Relaxed structures from a DFT study of atomic Mo adsorbed on Mo(110) precovered with 8.0 O per nm²

They can include metastable forms and reference structures, such as a clean host or a free molecule. Learned potentials proposed many of the starting structures, and made any amorphous part.

A slab (Mo65O9), relaxed in rev-vdW-DF2 with the first 32 atoms held:
74
Lattice="10.9074 0 0 -3.6358 10.2836 0 0 0 22.5" pbc="T T F"
Mo 0 0 6
Mo 2.727 0 6
Mo 5.454 0 6
Mo 8.181 0 6
Mo -0.909 2.571 6
Mo 1.818 2.571 6
Mo 4.545 2.571 6
Mo 7.272 2.571 6
Mo -1.818 5.142 6
Mo 0.909 5.142 6
Mo 3.636 5.142 6
Mo 6.363 5.142 6
Mo -2.727 7.713 6
Mo 0 7.713 6
Mo 2.727 7.713 6
Mo 5.454 7.713 6
Mo 0.909 1.285 8.226
Mo 3.636 1.285 8.226
Mo 6.363 1.285 8.226
Mo 9.089 1.285 8.226
Mo 0 3.856 8.226
Mo 2.727 3.856 8.226
Mo 5.454 3.856 8.226
Mo 8.181 3.856 8.226
Mo -0.909 6.427 8.226
Mo 1.818 6.427 8.226
Mo 4.545 6.427 8.226
Mo 7.272 6.427 8.226
Mo -1.818 8.998 8.226
Mo 0.909 8.998 8.226
Mo 3.636 8.998 8.226
Mo 6.363 8.998 8.226
Mo 0.005 0.012 10.413
Mo 2.713 0.014 10.404
Mo 6.357 5.13 10.409
Mo 1.806 10.27 10.443
Mo 4.525 10.28 10.434
Mo 1.823 2.548 10.479
Mo 4.526 2.566 10.493
Mo 7.257 2.559 10.49
Mo 9.988 2.577 10.507
Mo 0.912 5.145 10.467
Mo 3.603 5.133 10.505
Mo -1.812 5.154 10.49
Mo -0.017 7.736 10.455
Mo 2.735 7.701 10.527
Mo 5.454 7.693 10.473
Mo -2.713 7.75 10.471
Mo 5.471 3.89 12.636
Mo 7.157 6.352 12.599
Mo 0.801 9.066 12.582
Mo 6.264 9.118 12.606
Mo 0.989 1.26 12.664
Mo 3.708 1.277 12.678
Mo 6.475 1.258 12.698
Mo 9.182 1.312 12.688
Mo 0.018 3.895 12.674
Mo 8.076 3.89 12.732
Mo -0.93 6.401 12.738
Mo 4.596 6.374 12.722
Mo 1.705 6.5 12.712
Mo -1.888 8.966 12.672
Mo 3.544 9.072 12.736
Mo 2.596 3.938 12.843
O -0.319 2.233 13.842
O 5.088 2.323 13.806
O 2.078 8.166 13.849
O 2.361 2.238 13.865
O 7.808 2.214 13.898
O -1.377 4.764 13.871
O 3.103 5.552 13.902
O -2.166 7.379 14.117
O 4.915 8.181 14.082
Mo 6.837 7.732 14.534

A slab (Mo65O9), relaxed in rev-vdW-DF2 with the first 32 atoms held:
74
Lattice="10.9074 0 0 -3.6358 10.2836 0 0 0 22.5" pbc="T T F"
Mo 0 0 6
Mo 2.727 0 6
Mo 5.454 0 6
Mo 8.181 0 6
Mo -0.909 2.571 6
Mo 1.818 2.571 6
Mo 4.545 2.571 6
Mo 7.272 2.571 6
Mo -1.818 5.142 6
Mo 0.909 5.142 6
Mo 3.636 5.142 6
Mo 6.363 5.142 6
Mo -2.727 7.713 6
Mo 0 7.713 6
Mo 2.727 7.713 6
Mo 5.454 7.713 6
Mo 0.909 1.285 8.226
Mo 3.636 1.285 8.226
Mo 6.363 1.285 8.226
Mo 9.089 1.285 8.226
Mo 0 3.856 8.226
Mo 2.727 3.856 8.226
Mo 5.454 3.856 8.226
Mo 8.181 3.856 8.226
Mo -0.909 6.427 8.226
Mo 1.818 6.427 8.226
Mo 4.545 6.427 8.226
Mo 7.272 6.427 8.226
Mo -1.818 8.998 8.226
Mo 0.909 8.998 8.226
Mo 3.636 8.998 8.226
Mo 6.363 8.998 8.226
Mo 2.717 0.007 10.404
Mo 5.469 0.025 10.388
Mo 9.051 5.119 10.447
Mo 6.34 5.161 10.444
Mo -0.003 7.718 10.434
Mo -3.623 10.277 10.421
Mo 4.554 10.272 10.441
Mo 1.82 2.552 10.477
Mo 4.527 2.584 10.492
Mo 7.254 2.565 10.486
Mo 9.991 2.558 10.503
Mo 0.905 5.146 10.477
Mo 3.61 5.15 10.496
Mo 2.722 7.727 10.53
Mo 5.458 7.722 10.493
Mo 8.18 7.705 10.495
Mo 0.852 9.177 12.539
Mo 0.996 1.204 12.681
Mo 3.723 1.343 12.654
Mo 6.467 1.281 12.661
Mo 9.192 1.256 12.692
Mo 0.032 3.845 12.677
Mo 5.461 3.923 12.686
Mo 8.01 3.971 12.693
Mo -0.985 6.285 12.712
Mo 4.598 6.37 12.685
Mo 7.221 6.458 12.745
Mo -1.899 8.978 12.657
Mo 3.501 9.05 12.727
Mo 6.227 9.057 12.681
Mo 2.567 3.94 12.845
Mo 1.659 6.562 12.819
O -0.335 2.189 13.84
O 7.834 2.237 13.827
O 5.1 2.336 13.825
O 2.352 2.243 13.869
O -1.382 4.655 13.868
O 3.079 5.567 13.873
O 4.946 8.082 13.863
O 1.985 8.268 14.043
O -2.234 7.368 14.053
Mo -0.122 7.843 14.354
